Relaxed structures: LaIrZn

One point defect at a time was put into LaIrZn: Zn vacancy; La vacancy; La-on-Ir antisite. The perfect cell has 24 atoms. Its lattice was held, and the atoms relaxed.

A neutral Zn vacancy in LaIrZn (Pnma), 24-atom cell, relaxed in r2SCAN:
23
Lattice="-7.1763 4.1785 0 7.1763 4.1785 0 0 -4.1785 -8.2814" pbc="T T T"
Zn 4.579 1.045 -7.73
Ir -5.393 1.045 -7.289
Ir 1.896 1.045 -7.287
La -0.269 -1.011 -6.742
La -0.269 3.1 -6.742
La -3.768 3.016 -5.763
La 3.408 3.252 -5.763
Ir 5.46 1.045 -5.148
Ir -1.594 1.045 -4.876
Zn 1.154 1.045 -4.698
Zn 0.951 5.223 -4.67
Zn -0.99 -1.135 -3.612
Zn -0.99 3.224 -3.612
Ir -5.478 3.137 -3.186
Ir 1.698 3.131 -3.186
La -3.354 1.045 -2.566
La 3.817 1.045 -2.505
La 0.187 1.045 -1.594
La 0.222 5.223 -1.531
Ir -1.892 3.062 -1.034
Ir 5.284 3.205 -1.034
Zn -4.62 3.14 -0.526
Zn 2.556 3.127 -0.526

A neutral Zn vacancy in LaIrZn (Pnma), 24-atom cell, relaxed in PBEsol:
23
Lattice="-7.0829 4.1304 0 7.0829 4.1304 0 0 -4.1304 -8.2159" pbc="T T T"
Zn 4.515 1.033 -7.681
Ir -5.329 1.033 -7.229
Ir 1.867 1.033 -7.214
La -0.272 -0.997 -6.692
La -0.272 3.062 -6.692
La -3.728 2.987 -5.714
La 3.355 3.209 -5.714
Ir 5.37 1.033 -5.118
Ir -1.596 1.033 -4.875
Zn 1.121 1.033 -4.652
Zn 0.935 5.163 -4.634
Zn -0.971 -1.115 -3.584
Zn -0.971 3.181 -3.584
Ir -5.391 3.095 -3.142
Ir 1.692 3.101 -3.142
La -3.302 1.033 -2.547
La 3.772 1.033 -2.5
La 0.19 1.033 -1.574
La 0.226 5.163 -1.516
Ir -1.857 3.05 -1.023
Ir 5.225 3.146 -1.023
Zn -4.551 3.107 -0.522
Zn 2.532 3.089 -0.522

A neutral La vacancy in LaIrZn (Pnma), 24-atom cell, relaxed in r2SCAN:
23
Lattice="-7.1763 4.1785 0 7.1763 4.1785 0 0 -4.1785 -8.2814" pbc="T T T"
Zn -2.497 1.045 -7.767
Zn 4.491 1.045 -7.839
Ir -5.191 1.045 -7.317
Ir 1.956 1.045 -7.19
La -0.195 -1.043 -6.774
La -0.195 3.132 -6.774
La -3.792 3.025 -5.549
La 3.384 3.243 -5.549
Ir -1.573 1.045 -5.231
Ir 5.466 1.045 -5.125
Zn 1.028 1.045 -4.646
Zn 0.953 5.223 -4.649
Zn -1.065 -1.022 -3.614
Zn -1.065 3.112 -3.614
Ir 1.59 3.096 -3.12
Ir -5.586 3.172 -3.12
La 3.772 1.045 -2.541
La 0.12 1.045 -1.598
La 0.251 5.223 -1.574
Ir -1.915 3.15 -1.012
Ir 5.261 3.118 -1.012
Zn -4.514 2.989 -0.584
Zn 2.663 3.278 -0.584

A neutral La vacancy in LaIrZn (Pnma), 24-atom cell, relaxed in PBEsol:
23
Lattice="-7.0829 4.1304 0 7.0829 4.1304 0 0 -4.1304 -8.2159" pbc="T T T"
Zn 4.442 1.033 -7.77
Zn -2.479 1.033 -7.712
Ir -5.145 1.033 -7.254
Ir 1.91 1.033 -7.119
La -0.198 -1.033 -6.722
La -0.198 3.099 -6.722
La -3.748 2.996 -5.51
La 3.335 3.2 -5.51
Ir -1.565 1.033 -5.197
Ir 5.377 1.033 -5.114
Zn 1.013 1.033 -4.598
Zn 0.94 5.163 -4.612
Zn -1.044 -1.01 -3.59
Zn -1.044 3.075 -3.59
Ir -5.489 3.123 -3.081
Ir 1.594 3.072 -3.081
La 3.727 1.033 -2.534
La 0.129 1.033 -1.577
La 0.249 5.163 -1.552
Ir -1.876 3.11 -1.019
Ir 5.207 3.086 -1.019
Zn -4.457 2.968 -0.568
Zn 2.626 3.228 -0.568

A neutral La-on-Ir antisite in LaIrZn (Pnma), 24-atom cell, relaxed in r2SCAN:
24
Lattice="-7.1763 4.1785 0 7.1763 4.1785 0 0 -4.1785 -8.2814" pbc="T T T"
Zn -2.659 1.045 -7.876
Zn 4.67 1.045 -7.759
Ir 1.956 1.045 -7.4
Ir -5.245 1.045 -7.233
La -0.124 -1.192 -6.779
La -0.124 3.282 -6.779
La 3.296 -0.913 -5.776
La 3.296 3.002 -5.776
Ir 5.499 1.045 -5.163
La -1.812 1.045 -4.941
Zn 1.143 1.045 -4.783
Zn 1.149 5.223 -4.58
Zn 6.241 2.833 -3.509
Zn -0.936 3.435 -3.509
Ir 1.607 3.036 -3.178
Ir -5.569 3.232 -3.178
La 3.794 1.045 -2.648
La -3.575 1.045 -2.333
La 0.204 1.045 -1.645
La 0.227 5.223 -1.373
Ir -1.9 3.144 -1.018
Ir 5.276 3.124 -1.018
Zn 2.558 3.021 -0.563
Zn -4.618 3.247 -0.563

A neutral La-on-Ir antisite in LaIrZn (Pnma), 24-atom cell, relaxed in PBEsol:
24
Lattice="-7.0829 4.1304 0 7.0829 4.1304 0 0 -4.1304 -8.2159" pbc="T T T"
Zn -2.623 1.033 -7.816
Zn 4.592 1.033 -7.699
Ir 1.91 1.033 -7.319
Ir -5.186 1.033 -7.172
La -0.138 -1.159 -6.73
La -0.138 3.224 -6.73
La 3.252 -0.91 -5.718
La 3.252 2.975 -5.718
Ir 5.42 1.033 -5.134
La -1.818 1.033 -4.927
Zn 1.115 1.033 -4.727
Zn 1.111 5.163 -4.561
Zn 6.157 2.824 -3.49
Zn -0.925 3.371 -3.49
Ir 1.611 3.013 -3.127
Ir -5.472 3.182 -3.127
La 3.754 1.033 -2.626
La -3.498 1.033 -2.35
La 0.203 1.033 -1.617
La 0.237 5.163 -1.388
Ir -1.859 3.105 -1.008
Ir 5.223 3.09 -1.008
Zn 2.535 3.002 -0.554
Zn -4.548 3.194 -0.554
